Relaxed structures from a DFT study of Mg on B's site at the coherent twin boundary on (111) in BN (F-43m)

They can include metastable forms and reference structures, such as a clean host or a free molecule. Learned potentials proposed many of the starting structures, and made any amorphous part.

A guest at one site (B191MgN192, charge -1), relaxed in r2SCAN:
384
Lattice="7.6573 -4.4209 0 0 8.8419 0 0 0 33.382" pbc="T T T"
N 3.82 -2.206 1.514
N 6.379 -2.211 1.52
N 0 0 1.527
N 2.553 0.002 1.52
N 5.105 0 1.523
N 1.278 2.21 1.52
N 3.837 2.215 1.514
N 6.383 2.209 1.52
N 0 4.411 1.514
N 2.553 4.421 1.523
N 5.105 4.423 1.52
N 1.275 6.63 1.52
B 5.092 -2.94 2.04
B 2.566 1.481 2.04
B 0 5.879 2.04
B 1.276 -0.736 2.059
B 3.825 -0.733 2.05
B 6.38 -0.742 2.05
B 0 1.473 2.059
B 5.11 1.475 2.05
B 1.278 3.679 2.05
B 3.833 3.688 2.05
B 6.382 3.684 2.059
B 2.548 5.896 2.05
N 5.076 -2.93 3.57
N 1.279 -0.738 3.61
N 3.824 -0.729 3.604
N 6.377 -0.745 3.604
N 0 1.477 3.61
N 2.582 1.491 3.57
N 5.114 1.474 3.604
N 1.281 3.676 3.604
N 3.834 3.692 3.604
N 6.379 3.683 3.61
N 0 5.861 3.57
N 2.543 5.895 3.604
B 6.338 -3.659 4.128
B 2.545 -1.469 4.137
B 5.09 -1.467 4.129
B 3.842 0.747 4.129
B 6.383 0.721 4.129
B 1.319 0.762 4.128
B 0 2.938 4.137
B 2.568 2.954 4.129
B 5.113 2.952 4.137
B 1.275 5.142 4.129
B 3.816 5.168 4.129
B 0 7.319 4.128
N 6.177 -3.566 5.612
N 1.481 0.855 5.612
N 0 7.132 5.612
N 2.542 -1.467 5.694
N 5.072 -1.442 5.698
N 3.873 0.749 5.698
N 6.371 0.693 5.698
N 0 2.935 5.694
N 2.585 2.979 5.698
N 5.116 2.953 5.694
N 1.287 5.114 5.698
N 3.785 5.17 5.698
B 3.809 -2.199 6.217
B 6.336 -2.2 6.199
Mg 0 0 6.235
B 2.585 0.034 6.199
B 5.105 0 6.215
B 1.322 2.221 6.199
B 3.849 2.222 6.217
B 6.395 2.166 6.199
B 0 4.398 6.217
B 2.553 4.421 6.215
B 5.073 4.455 6.199
B 1.263 6.587 6.199
N 3.822 -2.207 7.794
N 6.376 -2.215 7.797
N 2.552 0.007 7.797
N 5.105 0 7.796
N 1.282 2.206 7.797
N 3.836 2.214 7.794
N 6.388 2.207 7.797
N 0 4.413 7.794
N 2.553 4.421 7.796
N 5.106 4.428 7.797
N 1.27 6.628 7.797
N 0 0 8.053
B 5.104 -2.947 8.316
B 3.825 -0.732 8.314
B 6.38 -0.743 8.314
B 2.554 1.474 8.316
B 5.111 1.475 8.314
B 1.278 3.678 8.314
B 3.833 3.689 8.314
B 0 5.893 8.316
B 2.547 5.896 8.314
B 1.269 -0.733 8.369
B 0 1.465 8.369
B 6.389 3.688 8.369
N 5.106 -2.948 9.911
N 3.832 -0.738 9.907
N 6.381 -0.734 9.907
N 2.552 1.473 9.911
N 5.103 1.471 9.907
N 1.277 3.687 9.907
N 3.826 3.683 9.907
N 0 5.896 9.911
N 2.555 5.892 9.907
N 1.298 -0.749 9.953
N 0 1.498 9.953
N 6.36 3.672 9.953
B 3.831 -2.212 10.422
B 6.381 -2.204 10.437
B 0 0 10.445
B 2.559 -0.003 10.437
B 5.105 0 10.421
B 1.277 2.217 10.437
B 3.827 2.209 10.422
B 6.376 2.207 10.437
B 0 4.423 10.422
B 2.553 4.421 10.421
B 5.099 4.418 10.437
B 1.282 6.627 10.437
N 3.828 -2.21 11.999
N 6.377 -2.207 12.008
N 0 0 12.012
N 2.558 0.002 12.008
N 5.105 0 11.999
N 1.281 2.214 12.008
N 3.83 2.211 11.999
N 6.381 2.205 12.008
N 0 4.42 11.999
N 2.553 4.421 11.999
N 5.1 4.423 12.008
N 1.277 6.626 12.008
B 6.379 -3.683 12.518
B 2.554 -1.474 12.515
B 5.103 -1.473 12.514
B 1.279 0.738 12.518
B 3.831 0.738 12.514
B 6.381 0.734 12.514
B 0 2.948 12.515
B 2.555 2.948 12.514
B 5.104 2.947 12.515
B 1.277 5.155 12.514
B 3.827 5.159 12.514
B 0 7.365 12.518
N 6.38 -3.684 14.088
N 2.553 -1.474 14.087
N 5.104 -1.473 14.087
N 1.278 0.737 14.088
N 3.83 0.738 14.087
N 6.381 0.735 14.087
N 0 2.947 14.087
N 2.554 2.948 14.087
N 5.105 2.947 14.087
N 1.276 5.156 14.087
N 3.827 5.159 14.087
N 0 7.367 14.088
B 5.104 -2.947 14.6
B 1.277 -0.737 14.6
B 3.829 -0.736 14.6
B 6.381 -0.737 14.6
B 0 1.474 14.6
B 2.554 1.474 14.6
B 5.106 1.473 14.6
B 1.277 3.684 14.6
B 3.829 3.684 14.6
B 6.381 3.684 14.6
B 0 5.893 14.6
B 2.552 5.894 14.6
N 5.105 -2.947 16.169
N 1.277 -0.737 16.169
N 3.829 -0.737 16.169
N 6.381 -0.737 16.169
N 0 1.474 16.169
N 2.553 1.474 16.169
N 5.106 1.473 16.169
N 1.277 3.684 16.169
N 3.829 3.684 16.169
N 6.381 3.684 16.169
N 0 5.894 16.169
N 2.552 5.894 16.169
B 3.829 -2.211 16.683
B 6.381 -2.211 16.684
B 0 0 16.683
B 2.553 0 16.684
B 5.105 0 16.684
B 1.277 2.21 16.684
B 3.829 2.21 16.683
B 6.381 2.21 16.684
B 0 4.42 16.683
B 2.553 4.421 16.684
B 5.105 4.421 16.684
B 1.276 6.631 16.684
N 3.829 -2.211 18.251
N 6.381 -2.211 18.251
N 0 0 18.25
N 2.553 0 18.251
N 5.105 0 18.251
N 1.277 2.21 18.251
N 3.829 2.21 18.251
N 6.381 2.21 18.251
N 0 4.421 18.251
N 2.553 4.421 18.251
N 5.105 4.421 18.251
N 1.276 6.631 18.251
B 6.381 -3.684 18.767
B 2.553 -1.474 18.767
B 5.105 -1.474 18.767
B 1.277 0.737 18.767
B 3.829 0.737 18.767
B 6.381 0.737 18.767
B 0 2.947 18.767
B 2.553 2.947 18.767
B 5.105 2.947 18.767
B 1.277 5.158 18.767
B 3.829 5.158 18.767
B 0 7.368 18.767
N 6.381 -3.684 20.331
N 2.553 -1.474 20.331
N 5.105 -1.474 20.331
N 1.277 0.737 20.331
N 3.829 0.737 20.331
N 6.381 0.737 20.331
N 0 2.947 20.331
N 2.553 2.947 20.331
N 5.105 2.947 20.331
N 1.277 5.158 20.331
N 3.829 5.158 20.331
N 0 7.368 20.331
B 5.105 -2.947 20.849
B 1.277 -0.737 20.849
B 3.829 -0.737 20.849
B 6.381 -0.737 20.849
B 0 1.473 20.849
B 2.553 1.473 20.849
B 5.105 1.473 20.849
B 1.277 3.684 20.849
B 3.829 3.684 20.849
B 6.381 3.684 20.849
B 0 5.894 20.849
B 2.553 5.894 20.849
N 5.105 -2.947 22.412
N 1.277 -0.737 22.412
N 3.829 -0.737 22.412
N 6.381 -0.737 22.412
N 0 1.474 22.412
N 2.553 1.474 22.412
N 5.105 1.474 22.412
N 1.277 3.684 22.412
N 3.829 3.684 22.412
N 6.381 3.684 22.412
N 0 5.894 22.412
N 2.553 5.894 22.412
B 3.829 -2.211 22.931
B 6.381 -2.211 22.931
B 0 0 22.931
B 2.553 0 22.931
B 5.105 0 22.931
B 1.277 2.21 22.931
B 3.829 2.21 22.931
B 6.381 2.21 22.931
B 0 4.421 22.931
B 2.553 4.421 22.931
B 5.105 4.421 22.931
B 1.277 6.631 22.931
N 3.829 -2.211 24.491
N 6.381 -2.211 24.491
N 0 0 24.491
N 2.553 0 24.491
N 5.105 0 24.491
N 1.277 2.21 24.491
N 3.829 2.21 24.491
N 6.381 2.21 24.491
N 0 4.421 24.491
N 2.553 4.421 24.491
N 5.105 4.421 24.491
N 1.277 6.631 24.491
B 6.381 -3.684 25.017
B 2.553 -1.474 25.017
B 5.105 -1.474 25.017
B 1.277 0.737 25.017
B 3.829 0.737 25.017
B 6.381 0.737 25.017
B 0 2.947 25.017
B 2.553 2.947 25.017
B 5.105 2.947 25.017
B 1.277 5.158 25.017
B 3.829 5.158 25.017
B 0 7.368 25.017
N 6.381 -3.684 26.587
N 2.553 -1.474 26.587
N 5.105 -1.474 26.587
N 1.277 0.737 26.587
N 3.829 0.737 26.587
N 6.381 0.737 26.587
N 0 2.947 26.587
N 2.553 2.947 26.587
N 5.105 2.947 26.587
N 1.277 5.158 26.587
N 3.829 5.158 26.587
N 0 7.368 26.587
B 3.829 -2.211 27.113
B 6.381 -2.211 27.113
B 0 0 27.113
B 2.553 0 27.113
B 5.105 0 27.113
B 1.277 2.21 27.113
B 3.829 2.21 27.113
B 6.381 2.21 27.113
B 0 4.421 27.113
B 2.553 4.421 27.113
B 5.105 4.421 27.113
B 1.277 6.631 27.113
N 3.829 -2.211 28.668
N 6.381 -2.211 28.668
N 0 0 28.667
N 2.553 0 28.668
N 5.105 0 28.668
N 1.277 2.21 28.668
N 3.829 2.21 28.668
N 6.381 2.21 28.668
N 0 4.421 28.668
N 2.553 4.421 28.668
N 5.105 4.421 28.668
N 1.276 6.631 28.668
B 5.105 -2.947 29.193
B 1.276 -0.737 29.193
B 3.829 -0.737 29.193
B 6.381 -0.737 29.193
B 0 1.473 29.193
B 2.553 1.474 29.193
B 5.105 1.474 29.193
B 1.277 3.684 29.193
B 3.829 3.684 29.193
B 6.382 3.684 29.193
B 0 5.895 29.193
B 2.553 5.894 29.193
N 5.105 -2.947 30.747
N 1.276 -0.737 30.746
N 3.829 -0.737 30.746
N 6.381 -0.737 30.746
N 0 1.473 30.746
N 2.553 1.474 30.747
N 5.105 1.474 30.746
N 1.277 3.684 30.746
N 3.829 3.684 30.746
N 6.382 3.684 30.746
N 0 5.895 30.747
N 2.553 5.895 30.746
B 6.382 -3.684 31.273
B 2.552 -1.473 31.272
B 5.105 -1.474 31.273
B 1.276 0.737 31.273
B 3.829 0.737 31.273
B 6.381 0.737 31.273
B 0 2.946 31.272
B 2.553 2.947 31.273
B 5.106 2.948 31.272
B 1.277 5.158 31.273
B 3.829 5.158 31.273
B 0 7.369 31.273
N 6.382 -3.684 32.826
N 2.551 -1.473 32.822
N 5.105 -1.473 32.825
N 1.276 0.737 32.826
N 3.83 0.737 32.825
N 6.381 0.736 32.825
N 0 2.945 32.822
N 2.553 2.948 32.825
N 5.107 2.948 32.822
N 1.276 5.157 32.825
N 3.828 5.158 32.825
N 0 7.369 32.826
B 3.825 -2.208 33.35
B 3.833 2.213 33.35
B 0 4.416 33.35
B 6.382 -2.211 33.353
B 0 0 33.357
B 2.552 0 33.353
B 5.105 0 33.353
B 1.276 2.21 33.353
B 6.382 2.211 33.353
B 2.553 4.421 33.353
B 5.106 4.421 33.353
B 1.276 6.632 33.353

A guest at one site (B191MgN192, charge -1), relaxed in r2SCAN:
384
Lattice="7.6573 -4.4209 0 0 8.8419 0 0 0 33.382" pbc="T T T"
N 3.828 -2.211 1.538
N 6.381 -2.211 1.538
N 0 0 1.538
N 2.552 0 1.538
N 5.104 0 1.538
N 1.276 2.21 1.538
N 3.828 2.21 1.538
N 6.38 2.21 1.538
N 0 4.421 1.538
N 2.552 4.421 1.538
N 5.104 4.421 1.538
N 1.276 6.632 1.538
B 5.105 -2.947 2.063
B 1.276 -0.737 2.064
B 3.828 -0.737 2.063
B 6.381 -0.737 2.063
B 0 1.473 2.064
B 2.552 1.473 2.064
B 5.104 1.473 2.063
B 1.276 3.684 2.063
B 3.828 3.684 2.063
B 6.381 3.684 2.063
B 0 5.895 2.063
B 2.552 5.895 2.063
N 5.105 -2.948 3.616
N 1.276 -0.737 3.617
N 3.828 -0.737 3.617
N 6.381 -0.737 3.616
N 0 1.473 3.617
N 2.552 1.473 3.617
N 5.104 1.473 3.616
N 1.276 3.684 3.617
N 3.828 3.684 3.616
N 6.38 3.684 3.617
N 0 5.895 3.616
N 2.552 5.895 3.616
B 6.381 -3.684 4.144
B 2.552 -1.473 4.144
B 5.105 -1.474 4.143
B 1.276 0.737 4.145
B 3.828 0.737 4.144
B 6.381 0.737 4.141
B 0 2.947 4.144
B 2.552 2.947 4.144
B 5.104 2.947 4.143
B 1.276 5.158 4.143
B 3.828 5.158 4.141
B 0 7.368 4.144
N 6.381 -3.684 5.696
N 2.552 -1.474 5.696
N 5.105 -1.474 5.693
N 1.276 0.737 5.697
N 3.828 0.737 5.696
N 6.381 0.737 5.689
N 0 2.947 5.696
N 2.552 2.947 5.696
N 5.103 2.947 5.693
N 1.276 5.159 5.693
N 3.828 5.158 5.689
N -0.001 7.368 5.696
B 6.381 -2.211 6.224
B 0 0 6.227
B 2.552 0 6.227
B 5.107 0 6.22
B 7.656 0.002 6.22
B 1.276 2.21 6.227
B 3.827 2.21 6.224
B 6.38 2.208 6.22
B 2.553 4.423 6.22
B 5.102 4.421 6.22
B 1.276 6.632 6.224
B 3.829 6.629 6.22
N 6.382 -2.211 7.775
N 2.554 -0.001 7.777
N 5.109 -0.001 7.766
N 7.655 0.005 7.766
N 1.276 2.213 7.777
N 3.827 2.21 7.775
N 6.377 2.206 7.766
N 2.554 4.426 7.766
N 5.099 4.42 7.766
N 7.655 4.42 7.777
N 1.276 6.632 7.775
N 3.831 6.627 7.766
B 1.276 -0.736 8.315
B 3.841 -0.745 8.297
B 6.385 -0.737 8.306
B 0 1.473 8.315
B 2.551 1.473 8.315
B 5.102 1.47 8.306
B 7.655 1.477 8.306
B 1.276 3.699 8.297
B 3.824 3.684 8.306
B 6.367 3.676 8.297
B 2.554 5.898 8.306
B 5.107 5.891 8.306
N 3.859 -0.755 9.839
N 1.276 3.719 9.839
N 6.35 3.666 9.839
N 7.654 -2.946 9.879
N 6.391 -0.736 9.872
N 2.554 1.475 9.879
N 5.1 1.464 9.872
N 7.651 1.482 9.872
N 3.818 3.685 9.872
N 2.557 5.903 9.872
N 5.109 5.885 9.872
N 1.276 8.102 9.879
B 3.843 -2.217 10.401
B 6.389 -2.215 10.407
B 2.595 -0.025 10.4
B 5.118 -0.01 10.401
B 3.82 2.206 10.407
B 6.365 2.204 10.401
B 1.276 2.26 10.4
B 0.001 4.437 10.401
B 2.55 4.437 10.401
B 5.091 4.411 10.401
B 7.614 4.396 10.4
B 1.276 6.641 10.407
N 2.756 -0.118 11.883
N 1.276 2.445 11.883
N 7.453 4.303 11.883
N 6.391 -2.217 11.963
N 5.148 -0.013 11.967
N 7.646 0.044 11.967
N 3.817 2.204 11.963
N 6.348 2.179 11.967
N 5.061 4.408 11.967
N 2.563 4.465 11.967
N 1.276 6.644 11.963
N 3.861 6.6 11.967
B 2.597 -1.484 12.47
B 5.124 -1.485 12.487
Mg 1.276 0.737 12.511
B 3.86 0.703 12.47
B 6.381 0.737 12.486
B 5.085 2.936 12.487
B 7.612 2.937 12.47
B 0.013 2.992 12.47
B 2.538 2.992 12.47
B 6.349 5.124 12.47
B 1.276 5.18 12.487
B 3.828 5.158 12.486
N 2.557 -1.47 14.067
N 5.111 -1.478 14.064
N 3.827 0.73 14.067
N 6.381 0.737 14.068
N 0.006 2.95 14.067
N 2.546 2.95 14.067
N 5.098 2.943 14.064
N 7.651 2.951 14.067
N 1.276 5.165 14.064
N 3.828 5.158 14.068
N 6.381 5.151 14.067
N 1.276 0.737 14.332
B 1.276 -0.729 14.637
B 3.829 -0.738 14.58
B 6.386 -0.739 14.581
B 0.007 1.469 14.637
B 2.545 1.469 14.637
B 5.1 1.47 14.581
B 7.656 1.479 14.581
B 1.276 3.685 14.58
B 3.823 3.682 14.581
B 6.38 3.683 14.58
B 2.553 5.9 14.581
B 5.109 5.891 14.581
N 5.103 -2.946 16.162
N 7.634 -2.934 16.207
N 3.829 -0.738 16.163
N 6.379 -0.736 16.162
N 2.575 1.487 16.207
N 5.106 1.475 16.162
N 1.276 3.685 16.163
N 3.83 3.685 16.162
N 6.38 3.683 16.163
N 0 5.892 16.162
N 2.552 5.892 16.162
N 1.276 8.078 16.207
B 6.373 -2.206 16.692
B 2.555 -0.002 16.692
B 5.104 0.001 16.673
B 7.656 -0.001 16.673
B 1.276 2.214 16.692
B 3.836 2.215 16.692
B 6.382 2.21 16.673
B 2.553 4.42 16.673
B 5.104 4.422 16.673
B 7.654 4.419 16.692
B 1.276 6.623 16.692
B 3.827 6.631 16.673
N 6.373 -2.206 18.263
N 2.554 -0.002 18.262
N 5.104 0.001 18.252
N 7.656 -0.001 18.252
N 1.276 2.213 18.262
N 3.836 2.215 18.263
N 6.382 2.21 18.252
N 2.553 4.42 18.252
N 5.105 4.422 18.252
N 7.654 4.419 18.262
N 1.276 6.623 18.263
N 3.827 6.631 18.252
B 6.378 -3.683 18.769
B 5.101 -1.472 18.768
B 7.654 -1.472 18.769
B 1.276 0.737 18.77
B 3.831 0.738 18.769
B 6.381 0.737 18.763
B 2.554 2.949 18.769
B 5.107 2.949 18.768
B 1.276 5.154 18.768
B 3.828 5.158 18.763
B -0.001 7.365 18.769
B 2.552 7.365 18.769
N 6.379 -3.684 20.34
N 5.102 -1.472 20.34
N 7.656 -1.473 20.34
N 1.276 0.737 20.341
N 3.829 0.737 20.34
N 6.381 0.737 20.337
N 2.553 2.948 20.34
N 5.107 2.949 20.34
N 1.276 5.155 20.34
N 3.828 5.158 20.337
N -0.001 7.367 20.34
N 2.552 7.367 20.34
B 5.103 -2.947 20.852
B 7.656 -2.947 20.853
B 3.828 -0.737 20.853
B 6.38 -0.736 20.852
B 2.553 1.474 20.853
B 5.105 1.474 20.852
B 1.276 3.683 20.853
B 3.829 3.685 20.852
B 6.381 3.684 20.853
B -0.001 5.893 20.852
B 2.552 5.893 20.852
B 1.276 8.104 20.853
N 5.104 -2.947 22.422
N 1.276 -0.737 22.422
N 3.828 -0.737 22.422
N 6.38 -0.737 22.422
N -0.001 1.474 22.422
N 2.552 1.474 22.422
N 5.105 1.474 22.422
N 1.276 3.684 22.422
N 3.829 3.684 22.422
N 6.381 3.684 22.422
N -0.001 5.894 22.422
N 2.552 5.894 22.422
B 3.828 -2.211 22.936
B 6.38 -2.21 22.936
B 0 0 22.936
B 2.552 0 22.936
B 5.104 0 22.936
B 1.276 2.21 22.936
B 3.828 2.211 22.936
B 6.381 2.21 22.936
B -0.001 4.421 22.936
B 2.552 4.421 22.936
B 5.104 4.421 22.936
B 1.276 6.631 22.936
N 3.828 -2.211 24.503
N 6.38 -2.211 24.502
N 0 0 24.503
N 2.552 0 24.503
N 5.104 0 24.503
N 1.276 2.21 24.503
N 3.828 2.21 24.502
N 6.381 2.21 24.503
N -0.001 4.421 24.503
N 2.552 4.421 24.503
N 5.104 4.421 24.503
N 1.276 6.631 24.502
B 6.381 -3.684 25.023
B 2.552 -1.474 25.023
B 5.104 -1.474 25.023
B 1.276 0.737 25.023
B 3.828 0.737 25.023
B 6.381 0.737 25.023
B -0.001 2.947 25.023
B 2.552 2.947 25.023
B 5.104 2.947 25.023
B 1.276 5.158 25.023
B 3.828 5.158 25.023
B 0 7.368 25.023
N 6.381 -3.684 26.6
N 2.552 -1.474 26.6
N 5.104 -1.474 26.6
N 1.276 0.737 26.6
N 3.828 0.737 26.6
N 6.381 0.737 26.6
N -0.001 2.947 26.6
N 2.552 2.947 26.6
N 5.104 2.947 26.6
N 1.276 5.158 26.6
N 3.828 5.158 26.6
N 0 7.368 26.6
B 3.828 -2.211 27.121
B 6.381 -2.211 27.121
B -0.001 0 27.121
B 2.552 0 27.121
B 5.104 0 27.121
B 1.276 2.21 27.121
B 3.828 2.21 27.121
B 6.381 2.21 27.121
B -0.001 4.421 27.121
B 2.552 4.421 27.121
B 5.104 4.421 27.121
B 1.276 6.631 27.121
N 3.828 -2.211 28.682
N 6.381 -2.211 28.682
N -0.001 0 28.682
N 2.552 0 28.682
N 5.104 0 28.682
N 1.276 2.21 28.682
N 3.828 2.21 28.682
N 6.381 2.21 28.682
N -0.001 4.421 28.682
N 2.552 4.421 28.682
N 5.104 4.421 28.682
N 1.276 6.631 28.682
B 5.104 -2.947 29.202
B 1.276 -0.737 29.202
B 3.828 -0.737 29.202
B 6.381 -0.737 29.202
B -0.001 1.474 29.202
B 2.552 1.474 29.202
B 5.104 1.474 29.202
B 1.276 3.684 29.202
B 3.828 3.684 29.202
B 6.381 3.684 29.202
B -0.001 5.894 29.202
B 2.552 5.894 29.202
N 5.104 -2.947 30.762
N 1.276 -0.737 30.762
N 3.828 -0.737 30.762
N 6.381 -0.737 30.762
N 0 1.474 30.762
N 2.552 1.474 30.762
N 5.104 1.474 30.762
N 1.276 3.684 30.762
N 3.828 3.684 30.762
N 6.381 3.684 30.762
N -0.001 5.894 30.762
N 2.552 5.894 30.762
B 6.381 -3.684 31.284
B 2.552 -1.474 31.284
B 5.104 -1.474 31.284
B 1.276 0.737 31.284
B 3.828 0.737 31.284
B 6.381 0.737 31.284
B 0 2.947 31.284
B 2.552 2.947 31.284
B 5.104 2.947 31.284
B 1.276 5.158 31.284
B 3.828 5.158 31.284
B -0.001 7.368 31.284
N 6.381 -3.684 32.841
N 2.552 -1.474 32.841
N 5.104 -1.474 32.841
N 1.276 0.737 32.841
N 3.828 0.737 32.841
N 6.381 0.737 32.841
N 0 2.947 32.841
N 2.552 2.947 32.841
N 5.104 2.947 32.841
N 1.276 5.158 32.841
N 3.828 5.158 32.841
N -0.001 7.368 32.841
B 3.828 -2.211 33.365
B 6.381 -2.211 33.365
B -0.001 0 33.365
B 2.552 0 33.365
B 5.104 0 33.365
B 1.276 2.21 33.365
B 3.828 2.21 33.365
B 6.38 2.21 33.365
B 0 4.421 33.365
B 2.552 4.421 33.365
B 5.104 4.421 33.365
B 1.276 6.631 33.365
